Relaxed point defects in NaLi2Ge3SeS5 (P-1)

Each is one defect in a periodic cell, named by the atoms that it adds and removes. Nearby atoms may have rearranged, and its site needn't be the most stable one. Unless it was free, the lattice is the bulk crystal's, which may come from another functional.

One Ge vacancy (Ge17Li12Na6S30Se6, charge +2), loosely relaxed in r2SCAN:
71
Lattice="-0.5751 -5.5707 -10.0083 -9.9842 -8.0156 0.0146 -10.2679 8.2792 0.0029" pbc="T T T"
Na -7.341 -5.601 -9.988
Ge -10.475 -3.579 -9.251
Se -8.278 -2.899 -9.301
S -9.703 -7.481 -9.177
Se -15.25 -2.69 -9.171
S -16.509 -7.38 -8.951
Ge -17.424 -3.486 -9.008
Se -11.64 -11.11 -8.78
Ge -3.799 -3.845 -8.77
S -13.079 0.657 -8.569
Li -12.302 -8.601 -8.441
Ge -10.801 -5.74 -8.19
Li -9.24 -0.638 -8.1
Ge -17.637 -5.678 -7.992
S -11.67 -2.343 -7.76
S -12.84 -6.268 -7.703
Ge -4.162 -5.976 -7.731
S -6.246 -6.555 -7.575
S -9.73 1.891 -7.602
Li -16.275 -0.743 -7.512
S -18.53 -2.266 -7.447
S -5.083 -2.644 -7.273
Li -7.527 -3.545 -6.876
Li -14.257 -3.448 -6.624
Li -11.001 4.142 -6.517
S -9.68 -5.151 -6.272
S -16.477 -5.125 -6.104
Ge -11.1 -3.41 -5.827
S -8.03 -1.283 -5.79
S -3.153 -5.437 -5.711
Ge -17.894 -3.423 -5.548
S -14.88 -1.177 -5.525
S -11.158 -9.34 -5.348
Ge -4.379 -3.565 -5.294
Na -11.895 -6.63 -5.13
Na -8.738 1.345 -5.07
Na -5.61 -6.741 -4.885
S -12.832 -3.96 -4.644
Ge -9.753 -1.853 -4.588
Ge -3.014 -1.722 -4.372
S -9.593 3.932 -4.364
Ge -16.551 -1.845 -4.312
S -11.083 -0.072 -4.077
S -4.352 0.12 -4.008
S -6.035 -3.917 -3.938
S -17.972 -0.114 -3.838
Li -6.824 -1.411 -3.662
Li -13.396 -1.559 -3.453
Li -19.995 -1.757 -3.36
S -9.181 -2.975 -2.658
S -11.104 -6.603 -2.451
Li -11.575 -4.269 -2.529
S -7.836 0.75 -2.514
S -15.947 -2.956 -2.404
S -14.779 0.896 -2.408
Ge -3.062 0.578 -2.184
Ge -9.952 0.395 -2.147
S -2.362 -1.658 -1.997
Li -8.411 3.34 -2.027
Li -5.283 -5.151 -1.89
Ge -16.833 0.405 -1.916
S -11.024 2.152 -1.217
Ge -10.325 -1.751 -1.112
S -7.666 -6.078 -1.005
Se -12.514 -2.46 -1
Ge -17.132 -1.752 -0.876
Se -9.351 5.637 -0.844
S -4.433 1.552 -0.724
Se -3.399 -2.851 -0.233
Na -9.976 -7.91 -0.118
Na -13.513 0.158 -0.039

One Ge vacancy (Ge17Li12Na6S30Se6, charge -2), relaxed in r2SCAN:
71
Lattice="-0.5751 -5.5707 -10.0083 -9.9842 -8.0156 0.0146 -10.2679 8.2792 0.0029" pbc="T T T"
Na -14.085 -5.409 -9.994
Se -11.485 -11.008 -9.207
Ge -3.712 -3.606 -9.1
Se -8.347 -2.937 -9.066
S -9.692 -7.513 -9.034
S -16.44 -7.274 -9.02
Ge -10.515 -3.681 -9.001
Ge -17.321 -3.432 -8.994
Se -15.121 -2.802 -8.996
S -13.321 0.828 -8.897
Li -15.689 -0.288 -8.164
Ge -10.854 -5.869 -8.002
Ge -4.05 -5.691 -7.955
Ge -17.608 -5.611 -7.989
Li -8.993 -0.619 -8.004
Li -12.53 -8.897 -7.918
S -12.922 -6.394 -7.647
S -4.801 -2.307 -7.579
S -9.661 1.806 -7.596
S -6.139 -6.08 -7.456
S -11.742 -2.491 -7.497
S -18.561 -2.272 -7.471
Li -0.678 -3.777 -6.713
Li -6.961 -3.584 -6.642
Li -14.253 -3.482 -6.564
S -2.794 -5.214 -6.123
S -9.815 -5.398 -6.029
S -16.515 -5.08 -6.031
Ge -3.735 -3.139 -5.683
Ge -11.113 -3.577 -5.577
S -1.988 -1.827 -5.551
S -8.002 -1.34 -5.601
S -14.732 -1.087 -5.594
Ge -17.876 -3.293 -5.541
Na -12.434 -6.957 -5.023
Na -8.799 1.368 -5.008
Na -5.115 -6.546 -4.929
S -12.882 -4.106 -4.441
S -5.393 -3.643 -4.365
Ge -9.706 -1.964 -4.42
Ge -16.47 -1.641 -4.421
S -9.623 4.085 -4.424
S -11.088 -0.19 -3.936
S -17.756 0.181 -3.949
S -4.765 0.24 -3.842
Li -13.365 -1.712 -3.415
Li -6.37 -1.526 -3.388
Li -0.816 -2.031 -3.318
S -11.275 -7.37 -2.552
S -9.052 -3.015 -2.503
S -15.802 -2.737 -2.521
S -7.967 0.94 -2.428
S -14.638 1.158 -2.348
Ge -3.421 0.222 -2.156
Li -8.71 3.366 -2.062
Li -11.984 -4.926 -2.038
Li -4.471 -4.551 -2.048
Ge -9.986 0.334 -1.975
Ge -16.703 0.62 -1.976
S -12.602 4.891 -1.988
Se -12.491 -2.474 -0.976
Ge -10.283 -1.852 -0.987
Ge -3.551 -1.912 -0.972
Ge -17.036 -1.578 -0.994
S -11.12 2.012 -0.952
S -4.303 2.059 -0.99
S -7.654 -6.064 -0.933
Se -9.21 5.681 -0.943
Se -5.787 -2.525 -0.769
Na -0.098 -0.084 -0.076
Na -6.611 0.155 -0.058

One Ge vacancy (Ge17Li12Na6S30Se6, charge -4), loosely relaxed in r2SCAN:
71
Lattice="-0.5751 -5.5707 -10.0083 -9.9842 -8.0156 0.0146 -10.2679 8.2792 0.0029" pbc="T T T"
Na -0.753 -5.636 -9.891
S -9.534 -7.358 -9.111
Ge -3.855 -3.596 -9.059
Se -8.393 -3.002 -9.102
Se -11.598 -10.926 -9.043
S -16.396 -7.284 -9.014
Ge -10.578 -3.682 -9.019
Ge -17.274 -3.378 -9.033
Se -15.064 -2.77 -9.012
Li -5.193 -8.352 -8.935
S -13.103 0.866 -8.877
Li -9.045 -0.626 -8.052
Ge -10.873 -5.881 -8.021
Ge -3.977 -5.789 -8.034
Ge -17.55 -5.576 -8.029
Li -12.562 -8.9 -7.711
S -12.928 -6.409 -7.573
S -6.083 -6.234 -7.6
S -9.598 1.837 -7.619
S -11.794 -2.449 -7.536
S -18.526 -2.277 -7.489
S -4.962 -2.383 -7.437
Li -7.24 -3.859 -6.764
Li -0.801 -3.632 -6.582
Li -14.229 -3.448 -6.57
S -9.796 -5.296 -6.077
S -16.451 -5.072 -6.063
S -2.928 -5.224 -6.031
S -8.084 -1.279 -5.753
S -11.309 -9.351 -5.585
Ge -11.151 -3.509 -5.606
Ge -4.34 -3.519 -5.559
Ge -17.85 -3.313 -5.575
S -14.667 -1.156 -5.473
Na -8.774 1.388 -5.072
Na -15.467 1.509 -5.03
Na -12.214 -6.799 -4.782
S -12.885 -4.1 -4.452
Ge -9.746 -1.862 -4.502
S -6.084 -4.162 -4.431
Ge -3.047 -1.935 -4.362
Ge -16.437 -1.728 -4.382
S -9.595 4.081 -4.447
S -11.095 -0.066 -3.98
S -4.473 -0.303 -3.892
S -17.799 0.047 -3.904
Li -13.339 -1.746 -3.383
Li -6.467 -1.878 -3.228
Li -10.267 -9.576 -3.11
S -8.931 -2.839 -2.63
S -15.823 -2.837 -2.469
S -7.931 1.114 -2.513
S -2.432 -2.848 -2.438
S -14.665 1.131 -2.354
S -11.26 -7.466 -2.282
Ge -9.933 0.449 -2.051
Li -8.675 3.454 -2.127
Li -4.681 -4.26 -2.017
Ge -16.714 0.583 -1.963
Li -12.069 -5.223 -1.659
Ge -3.285 -0.551 -1.604
Se -12.327 -2.42 -1.016
Ge -10.135 -1.744 -1.048
Ge -17.007 -1.615 -0.964
S -11.142 2.073 -0.998
S -7.673 -6.113 -0.93
Se -6.052 -2.578 -0.877
S -4.388 2.294 -0.887
Se -9.198 5.674 -0.882
Na -6.379 0.147 -0.241
Na -13.456 0.152 -0.001

One Ge vacancy (Ge17Li12Na6S30Se6, charge +1, atomic moments summing to 0.6 μB), loosely relaxed in r2SCAN:
71
Lattice="-0.5751 -5.5707 -10.0083 -9.9842 -8.0156 0.0146 -10.2679 8.2792 0.0029" pbc="T T T"
Na -7.341 -5.615 -9.929
Se -13.418 -0.131 -9.623
Se -8.315 -2.894 -9.281
Se -15.234 -2.561 -9.26
S -9.701 -7.501 -9.179
Ge -10.495 -3.605 -9.241
Se -11.644 -11.151 -8.96
S -16.526 -7.331 -8.968
Ge -17.379 -3.418 -9.035
Ge -3.739 -4.045 -8.879
Ge -10.805 -5.769 -8.19
Li -12.195 -8.723 -8.103
Li -9.269 -0.575 -8.131
Ge -17.622 -5.608 -7.997
S -12.851 -6.276 -7.725
S -11.697 -2.435 -7.707
S -12.825 0.545 -7.667
Ge -4.016 -6.044 -7.559
S -5.121 -2.758 -7.553
S -9.709 1.951 -7.625
S -6.128 -6.594 -7.543
S -18.486 -2.194 -7.468
Li -16.063 -0.727 -7.543
Li -7.523 -3.536 -6.816
Li -14.225 -3.448 -6.605
Li -0.851 -3.82 -6.505
S -9.654 -5.211 -6.27
S -16.512 -5.058 -6.075
Ge -11.056 -3.466 -5.786
S -8.071 -1.204 -5.818
S -11.264 -9.313 -5.731
S -3.152 -5.233 -5.584
Ge -17.94 -3.347 -5.557
Ge -4.497 -3.44 -5.464
S -14.859 -1.2 -5.441
Na -11.896 -6.635 -5.15
Na -8.846 1.43 -5.066
Na -5.633 -6.682 -4.857
S -12.779 -4.023 -4.588
Ge -9.734 -1.86 -4.573
Ge -3.104 -1.662 -4.638
S -9.672 4.052 -4.392
Ge -16.592 -1.812 -4.284
S -4.361 0.199 -4.16
S -6.171 -3.84 -4.134
S -11.11 -0.109 -4.062
Li -6.743 -1.244 -3.764
S -18.001 -0.064 -3.845
Li -13.334 -1.692 -3.458
Li -20.319 -1.553 -3.378
S -9.159 -2.977 -2.643
S -11.097 -6.913 -2.502
S -7.881 0.791 -2.51
Li -11.568 -4.491 -2.406
S -16.025 -2.933 -2.374
S -2.662 -2.058 -2.437
S -14.832 0.991 -2.386
Ge -3.048 0.194 -2.286
Ge -9.983 0.373 -2.125
Li -5.235 -4.959 -1.975
Li -8.508 3.401 -2.035
Ge -16.882 0.479 -1.917
S -11.066 2.128 -1.195
Ge -10.349 -1.788 -1.106
S -7.707 -6.021 -0.996
Se -12.526 -2.505 -1.003
Ge -17.189 -1.686 -0.873
S -4.369 1.233 -0.797
Se -9.408 5.668 -0.831
Na -9.899 -7.896 -0.116
Na -13.557 0.156 -0.051

One Ge vacancy (Ge17Li12Na6S30Se6, charge -1, atomic moments summing to 0.6 μB), relaxed in r2SCAN:
71
Lattice="-0.5751 -5.5707 -10.0083 -9.9842 -8.0156 0.0146 -10.2679 8.2792 0.0029" pbc="T T T"
Na -7.293 -5.459 -9.982
Se -11.49 -10.998 -9.212
S -9.667 -7.487 -9.052
Ge -3.704 -3.622 -9.108
Se -8.363 -2.913 -9.07
S -16.443 -7.258 -9.014
Ge -10.529 -3.667 -8.999
Ge -17.348 -3.409 -8.992
Se -15.153 -2.732 -9.042
S -13.289 0.844 -8.918
Ge -10.855 -5.861 -8.011
Ge -4.053 -5.695 -7.951
Ge -17.591 -5.593 -7.979
Li -9.016 -0.583 -8.023
Li -15.677 -0.301 -8.016
Li -12.568 -8.887 -7.937
S -12.922 -6.398 -7.669
S -4.806 -2.322 -7.599
S -9.653 1.852 -7.582
S -6.135 -6.1 -7.451
S -11.771 -2.49 -7.495
S -18.57 -2.257 -7.454
Li -0.65 -3.823 -6.697
Li -6.965 -3.558 -6.631
Li -14.241 -3.439 -6.558
S -2.802 -5.229 -6.121
S -9.821 -5.399 -6.033
S -16.489 -5.055 -6.033
Ge -3.732 -3.144 -5.701
Ge -11.12 -3.578 -5.582
S -8.018 -1.325 -5.62
S -14.739 -1.084 -5.582
Ge -17.871 -3.289 -5.531
S -1.985 -1.844 -5.541
Na -12.387 -6.944 -5.057
Na -8.781 1.377 -4.995
Na -5.129 -6.55 -4.927
S -12.88 -4.118 -4.43
S -5.386 -3.604 -4.36
Ge -9.72 -1.954 -4.432
Ge -16.48 -1.637 -4.403
S -9.608 4.072 -4.402
S -11.092 -0.177 -3.946
S -17.776 0.177 -3.937
S -4.736 0.175 -3.892
Li -6.493 -1.482 -3.455
Li -13.366 -1.731 -3.411
Li -0.689 -2.085 -3.327
S -11.283 -7.407 -2.538
S -9.036 -2.995 -2.518
S -15.806 -2.729 -2.504
S -7.955 0.904 -2.407
S -14.657 1.162 -2.352
Ge -3.422 0.214 -2.193
Li -11.972 -4.908 -2.056
Li -4.466 -4.592 -2.132
Ge -9.995 0.331 -1.986
Ge -16.723 0.63 -1.968
Li -8.693 3.353 -2.021
S -12.583 4.857 -2.011
Se -12.483 -2.491 -0.97
Ge -10.278 -1.855 -0.993
Ge -17.043 -1.57 -0.982
S -11.118 2.019 -0.964
S -4.328 1.981 -0.992
S -7.683 -6.053 -0.927
Ge -3.52 -1.984 -0.949
Se -9.22 5.69 -0.922
Se -5.746 -2.548 -0.739
Na -0.031 -0.04 -0.069
Na -13.498 0.178 -0.005

One Ge vacancy (Ge17Li12Na6S30Se6, charge -3, atomic moments summing to 0.6 μB), loosely relaxed in r2SCAN:
71
Lattice="-0.5751 -5.5707 -10.0083 -9.9842 -8.0156 0.0146 -10.2679 8.2792 0.0029" pbc="T T T"
Na -14.081 -5.324 -9.958
Na -0.756 -5.659 -9.902
Se -11.647 -10.974 -9.154
S -13.207 0.889 -9.165
Ge -3.89 -3.667 -9.137
Li -5.285 -8.335 -8.98
S -9.687 -7.422 -9.015
S -16.408 -7.264 -8.953
Ge -10.574 -3.623 -8.957
Ge -17.342 -3.412 -8.952
Se -8.391 -2.931 -9.011
Se -15.173 -2.679 -8.953
Ge -4.018 -5.835 -8.106
Ge -10.881 -5.814 -7.96
Li -9.017 -0.59 -7.97
Li -12.462 -8.832 -7.882
Ge -17.58 -5.599 -7.94
S -6.108 -6.326 -7.613
S -12.934 -6.321 -7.531
S -5 -2.436 -7.539
S -9.636 1.831 -7.537
S -11.774 -2.419 -7.44
S -18.614 -2.312 -7.427
Li -7.238 -3.883 -6.734
Li -0.721 -3.662 -6.71
Li -14.221 -3.428 -6.515
S -2.922 -5.308 -6.139
S -9.759 -5.292 -6.027
S -16.477 -5.071 -5.994
S -11.201 -9.353 -5.751
Ge -4.286 -3.548 -5.681
S -8.032 -1.253 -5.598
Ge -11.104 -3.506 -5.526
Ge -17.866 -3.299 -5.509
S -14.643 -1.167 -5.385
Na -8.818 1.429 -4.972
Na -15.454 1.494 -5.025
Na -12.1 -6.812 -4.82
Ge -2.929 -1.96 -4.556
S -6.013 -4.141 -4.484
S -12.825 -4.124 -4.372
Ge -9.713 -1.866 -4.381
S -9.598 4.119 -4.357
Ge -16.437 -1.717 -4.325
S -4.338 -0.32 -4.058
S -11.111 -0.101 -3.901
S -17.802 0.064 -3.86
Li -6.408 -1.719 -3.582
Li -13.319 -1.827 -3.342
Li -10.143 -9.658 -3.161
S -2.357 -2.925 -2.625
S -9.025 -2.885 -2.473
S -15.851 -2.83 -2.406
S -7.99 1.105 -2.409
S -11.291 -7.616 -2.304
S -14.702 1.268 -2.318
Li -4.619 -4.268 -2.233
Li -8.598 3.493 -2.068
Ge -9.994 0.452 -1.956
Ge -16.724 0.637 -1.921
Li -12.093 -5.367 -1.731
Ge -3.342 -0.806 -1.742
Se -5.598 -2.148 -1.209
Ge -10.28 -1.745 -0.963
S -4.397 2.009 -1.004
S -7.728 -6.096 -0.861
Se -12.477 -2.385 -0.918
Ge -17.008 -1.573 -0.913
S -11.18 2.1 -0.907
Se -9.189 5.698 -0.819
Na -6.523 0.259 -0.121

One Se vacancy (Ge18Li12Na6S30Se5, charge +2), relaxed in r2SCAN:
71
Lattice="-0.5751 -5.5707 -10.0083 -9.9842 -8.0156 0.0146 -10.2679 8.2792 0.0029" pbc="T T T"
Na -7.502 -5.651 -9.968
Na -14.113 -5.528 -9.963
S -13.032 0.824 -9.19
Ge -4.416 -3.846 -9.131
Se -15.09 -2.831 -9.111
S -16.487 -7.393 -8.969
Ge -17.275 -3.518 -9.03
Ge -10.524 -3.542 -9.016
Se -8.316 -2.917 -9.047
S -9.684 -7.418 -8.902
Ge -3.901 -5.975 -8.013
Ge -17.606 -5.677 -7.999
Ge -10.835 -5.689 -7.956
Li -9.12 -0.602 -7.984
Li -12.341 -8.475 -7.918
Li -15.911 -0.649 -7.936
S -5.988 -6.344 -7.661
S -4.915 -2.361 -7.615
S -9.716 1.916 -7.584
S -12.901 -6.141 -7.482
S -18.503 -2.347 -7.495
S -11.714 -2.3 -7.528
Li -14.158 -3.605 -6.674
Li -7.629 -3.531 -6.514
Li -10.674 4.306 -6.473
S -2.836 -5.187 -6.21
S -16.471 -5.191 -6.072
S -9.727 -5.136 -6.023
S -11.206 -9.383 -5.74
Ge -4.322 -3.485 -5.652
Ge -17.79 -3.403 -5.571
Ge -11.128 -3.37 -5.596
S -14.768 -1.148 -5.648
S -8.048 -1.223 -5.549
Na -8.828 1.389 -4.971
Na -15.54 1.487 -4.982
Na -11.894 -6.651 -4.904
S -6.041 -4.128 -4.538
Ge -2.92 -1.868 -4.502
S -12.85 -3.945 -4.407
Ge -16.442 -1.769 -4.413
Ge -9.77 -1.815 -4.366
S -9.511 4.027 -4.356
S -4.273 -0.08 -4.035
S -17.848 -0.03 -3.915
S -11.176 -0.098 -3.833
Li -19.991 -1.724 -3.384
Li -6.704 -1.665 -3.372
Li -13.488 -1.567 -3.412
S -2.248 -2.9 -2.588
S -9.167 -2.966 -2.459
S -15.754 -2.823 -2.496
Li -11.565 -4.374 -2.355
S -7.973 0.834 -2.374
S -14.656 0.975 -2.414
S -11.308 -6.797 -2.101
Ge -3.332 0.43 -2.019
Ge -16.725 0.481 -1.979
Li -8.537 3.286 -1.961
Li -5.007 -4.91 -1.889
Ge -10.046 0.395 -1.913
Ge -3.527 -1.789 -1.072
S -4.793 1.951 -1.068
S -7.589 -6.087 -0.993
Se -5.68 -2.545 -0.977
Ge -17.007 -1.694 -0.959
S -11.107 2.149 -0.965
Se -9.202 5.611 -0.922
Ge -10.299 -1.791 -0.85
Se -12.386 -2.728 -0.58
Na -20.135 0.178 -0.099

One Se vacancy (Ge18Li12Na6S30Se5, charge -2), relaxed in r2SCAN:
71
Lattice="-0.5751 -5.5707 -10.0083 -9.9842 -8.0156 0.0146 -10.2679 8.2792 0.0029" pbc="T T T"
Na -0.667 -5.599 -9.989
Na -13.856 -5.345 -9.991
Na -7.192 -5.286 -9.932
S -10.11 -8.955 -9.305
Ge -3.463 -3.336 -9.28
Se -8.307 -2.724 -9.09
S -13.252 0.808 -9.068
S -16.536 -7.307 -8.962
Ge -17.365 -3.442 -8.963
Se -15.17 -2.784 -9.024
Ge -10.409 -3.77 -8.862
Ge -4.043 -5.561 -8.197
Li -15.548 -0.297 -8.066
Li -12.186 -8.626 -8.033
Ge -10.226 -6.096 -7.973
Ge -17.669 -5.625 -7.96
Li -9.208 -0.607 -7.915
S -12.49 -6.279 -7.71
S -6.05 -6.218 -7.609
S -11.754 -2.368 -7.565
S -4.84 -2.347 -7.598
S -9.768 1.938 -7.514
S -18.582 -2.341 -7.381
Li -14.11 -3.491 -6.725
Li -7.539 -3.508 -6.592
Li -10.808 4.353 -6.292
S -2.897 -5.169 -6.177
S -16.503 -5.177 -6.041
S -9.645 -4.964 -5.91
Ge -4.299 -3.435 -5.703
S -11.131 -9.433 -5.584
Ge -11.202 -3.385 -5.637
S -8.152 -1.167 -5.632
S -14.74 -1.067 -5.576
Ge -17.801 -3.38 -5.497
Na -11.849 -6.672 -5.064
Na -5.204 -6.677 -5.038
Na -8.864 1.391 -4.845
S -12.992 -4.071 -4.568
S -6.031 -4.001 -4.508
Ge -2.931 -1.908 -4.452
Ge -9.874 -1.807 -4.447
Ge -16.449 -1.692 -4.396
S -9.479 4.028 -4.24
S -4.258 -0.106 -4.026
S -17.85 0.055 -3.908
S -11.148 -0.092 -3.696
Li -20.092 -1.669 -3.372
Li -13.376 -1.704 -3.423
Li -6.859 -1.644 -3.316
S -9.136 -3.06 -2.725
S -2.333 -2.975 -2.518
S -15.813 -2.74 -2.47
S -14.728 1.191 -2.38
S -11.242 -6.917 -2.25
Li -12.374 -4.697 -2.29
S -7.923 0.689 -2.31
Li -5.196 -4.689 -2.136
Ge -3.311 0.411 -2.014
Ge -16.759 0.594 -1.95
Ge -9.956 0.105 -1.722
Li -8.669 3.11 -1.584
S -4.514 2.028 -1.063
Se -12.654 -2.521 -1.05
Ge -3.561 -1.783 -1.015
S -7.685 -6.036 -0.925
Se -5.751 -2.469 -0.907
Ge -10.337 -2.271 -0.941
Ge -17.058 -1.592 -0.947
S -10.986 1.947 -0.897
Se -9.266 5.752 -0.925

One Se vacancy (Ge18Li12Na6S30Se5, charge +1, atomic moments summing to 0.6 μB), loosely relaxed in r2SCAN:
71
Lattice="-0.5751 -5.5707 -10.0083 -9.9842 -8.0156 0.0146 -10.2679 8.2792 0.0029" pbc="T T T"
Na -7.364 -5.543 -9.978
Na -14.156 -5.512 -9.938
Ge -3.744 -3.398 -9.29
Se -8.355 -2.885 -9.081
Se -15.139 -2.827 -9.085
S -13.196 0.839 -9.102
S -16.485 -7.368 -9.012
Ge -10.538 -3.586 -8.999
Ge -17.329 -3.502 -9.029
S -9.589 -7.399 -8.931
Ge -3.983 -5.663 -8.143
Li -15.58 -0.386 -8.113
Ge -10.806 -5.751 -7.959
Ge -17.631 -5.677 -8.015
Li -9.109 -0.624 -7.955
Li -12.749 -8.618 -7.709
S -6.017 -6.211 -7.644
S -4.865 -2.308 -7.564
S -9.716 1.847 -7.567
S -12.888 -6.178 -7.514
S -18.619 -2.391 -7.51
S -11.737 -2.353 -7.51
Li -14.181 -3.599 -6.668
Li -7.447 -3.639 -6.609
Li -10.786 4.324 -6.412
S -2.855 -5.158 -6.215
S -16.497 -5.171 -6.086
S -9.725 -5.18 -6.023
S -11.219 -9.367 -5.702
Ge -4.288 -3.459 -5.662
S -14.767 -1.152 -5.673
Ge -17.839 -3.387 -5.595
Ge -11.12 -3.417 -5.59
S -8.039 -1.267 -5.523
Na -15.425 1.521 -5.045
Na -11.92 -6.679 -4.913
Na -8.819 1.369 -4.946
S -5.998 -4.11 -4.503
Ge -2.925 -1.882 -4.453
Ge -16.47 -1.741 -4.461
S -12.848 -3.98 -4.399
Ge -9.76 -1.87 -4.352
S -9.524 4.024 -4.341
S -4.298 -0.1 -4.016
S -17.836 0.02 -3.954
S -11.208 -0.178 -3.826
Li -13.53 -1.583 -3.518
Li -6.565 -1.775 -3.437
Li -20.041 -1.708 -3.389
S -2.25 -2.906 -2.538
S -15.764 -2.792 -2.542
Li -11.54 -4.458 -2.365
S -9.208 -3.043 -2.445
S -14.648 0.985 -2.418
S -8.062 0.793 -2.334
S -11.283 -6.878 -2.143
Ge -16.727 0.506 -2.008
Ge -3.363 0.461 -2.001
Li -5.023 -4.877 -1.917
Ge -10.122 0.313 -1.884
Li -8.579 3.242 -1.884
Ge -3.54 -1.759 -1.054
S -7.592 -6.068 -1.018
Se -5.7 -2.53 -0.972
Ge -17.018 -1.671 -0.999
S -4.693 1.97 -1.003
Se -9.212 5.635 -0.954
S -11.183 2.062 -0.925
Ge -10.298 -1.89 -0.798
Se -12.355 -2.928 -0.46
Na -10.298 8.114 -0.035

One S vacancy (Ge18Li12Na6S29Se6, charge +2), loosely relaxed in r2SCAN:
71
Lattice="-0.5751 -5.5707 -10.0083 -9.9842 -8.0156 0.0146 -10.2679 8.2792 0.0029" pbc="T T T"
Na -7.404 -5.508 -9.963
Na -14.076 -5.445 -9.947
Se -8.385 -2.883 -9.183
S -9.682 -7.442 -9.076
Ge -3.7 -3.743 -9.122
Ge -10.573 -3.591 -9.066
Ge -17.265 -3.451 -8.997
Se -15.061 -2.802 -9.036
Se -11.52 -11.008 -8.919
S -16.487 -7.343 -8.924
S -13.318 0.59 -8.892
Li -12.428 -8.586 -8.599
Ge -4.121 -5.908 -8.053
Ge -10.833 -5.78 -8.044
Ge -17.602 -5.614 -7.96
Li -9.021 -0.586 -8.008
Li -15.903 -0.551 -7.825
S -4.983 -2.535 -7.655
S -12.86 -6.405 -7.585
S -9.699 1.881 -7.606
S -6.181 -6.262 -7.483
S -11.752 -2.395 -7.537
S -18.453 -2.198 -7.528
Li -7.559 -3.544 -6.844
Li -10.795 3.978 -6.807
Li -14.241 -3.474 -6.554
S -2.896 -5.438 -6.169
S -9.721 -5.23 -6.112
S -16.569 -5.07 -5.994
Ge -4.055 -3.556 -5.917
Ge -11.107 -3.471 -5.628
Ge -17.921 -3.262 -5.575
S -7.99 -1.275 -5.641
S -14.784 -1.162 -5.548
Na -12.151 -6.677 -5.002
Na -8.866 1.459 -5.018
Na -15.463 1.505 -4.927
Ge -9.727 -1.855 -4.471
S -9.77 4.297 -4.504
S -12.837 -4.05 -4.447
Ge -16.499 -1.743 -4.348
S -5.558 -3.741 -4.2
Ge -3.704 -2.372 -3.952
S -11.097 -0.08 -3.981
S -17.838 0.043 -3.852
S -4.375 -0.241 -3.849
Li -13.406 -1.561 -3.39
Li -6.876 -1.25 -3.249
Li -20.035 -1.474 -3.098
S -9.009 -2.878 -2.552
S -11.084 -7.339 -2.549
S -7.93 0.99 -2.471
S -15.866 -2.842 -2.44
S -14.622 1.007 -2.374
S -12.655 5.151 -2.339
Li -11.866 -4.742 -2.174
Ge -3.14 0.228 -1.963
Ge -9.995 0.452 -2.044
Ge -16.69 0.533 -1.931
Li -8.614 3.415 -1.949
Li -15.089 3.343 -1.58
S -4.172 2.052 -1.103
S -7.523 -6.007 -0.982
Se -12.436 -2.445 -1.017
Ge -10.242 -1.728 -1.04
S -11.13 2.131 -1.033
Se -5.781 -2.487 -0.916
Ge -17.035 -1.638 -0.904
Ge -3.574 -1.894 -0.827
Se -9.252 5.711 -0.83
Na -9.79 -7.86 -0.094

One S vacancy (Ge18Li12Na6S29Se6, charge -2), loosely relaxed in r2SCAN:
71
Lattice="-0.5751 -5.5707 -10.0083 -9.9842 -8.0156 0.0146 -10.2679 8.2792 0.0029" pbc="T T T"
Na -14.232 -5.568 -9.98
Na -10.88 2.666 -9.986
Na -7.549 -5.511 -9.897
Ge -10.728 -3.179 -9.364
S -9.842 -7.283 -9.097
Se -15.096 -2.836 -9.082
Se -11.621 -10.995 -9.01
S -16.434 -7.349 -9.027
Ge -3.824 -3.667 -8.987
Ge -17.287 -3.528 -9.006
Se -8.338 -2.856 -9.008
S -13.221 0.744 -9
Li -12.133 -8.363 -8.498
Ge -10.866 -5.417 -8.206
Ge -4.105 -5.857 -7.983
Ge -17.618 -5.718 -7.997
Li -15.627 -0.584 -7.861
Li -9.263 -0.83 -7.696
S -6.128 -6.473 -7.552
S -12.908 -6.087 -7.61
S -9.678 1.737 -7.609
S -5.063 -2.531 -7.462
S -18.484 -2.31 -7.509
S -11.665 -2.299 -7.336
Li -13.875 -3.754 -6.723
Li -0.747 -3.701 -6.584
Li -7.487 -3.61 -6.63
S -9.673 -5.239 -6.208
S -16.516 -5.19 -6.067
S -2.982 -5.321 -6.046
Ge -10.958 -3.505 -5.561
Ge -17.892 -3.423 -5.588
S -7.897 -1.267 -5.561
S -11.229 -9.403 -5.514
Ge -4.394 -3.573 -5.54
S -14.74 -1.271 -5.502
Na -11.916 -6.728 -5.093
Na -8.82 1.342 -4.968
Na -15.53 1.425 -4.971
S -9.648 4.004 -4.481
S -6.104 -4.219 -4.391
S -12.692 -4.119 -4.37
Ge -2.989 -1.955 -4.387
Ge -16.493 -1.856 -4.376
Ge -9.63 -1.905 -4.392
S -11.097 -0.243 -4.112
S -17.861 -0.067 -3.915
S -4.309 -0.141 -3.911
Li -13.153 -1.755 -3.5
Li -20.147 -1.683 -3.38
Li -6.872 -1.34 -3.154
S -2.354 -3.037 -2.459
S -11.129 -7.118 -2.386
S -15.896 -2.934 -2.439
S -9.043 -2.827 -2.417
S -8.031 0.902 -2.381
S -14.717 1.055 -2.375
Li -11.595 -4.607 -2.083
Ge -10.322 0.9 -2.105
Li -5.18 -4.785 -2.038
Ge -3.2 0.375 -1.977
Ge -16.758 0.477 -1.974
Li -7.954 3.223 -1.602
Ge -10.341 -1.416 -1.123
S -7.627 -6.109 -0.964
Se -12.473 -2.424 -0.99
Ge -3.546 -1.807 -0.963
Se -9.276 5.616 -0.959
Se -5.741 -2.457 -0.932
Ge -17.086 -1.695 -0.942
S -4.393 2.008 -0.948
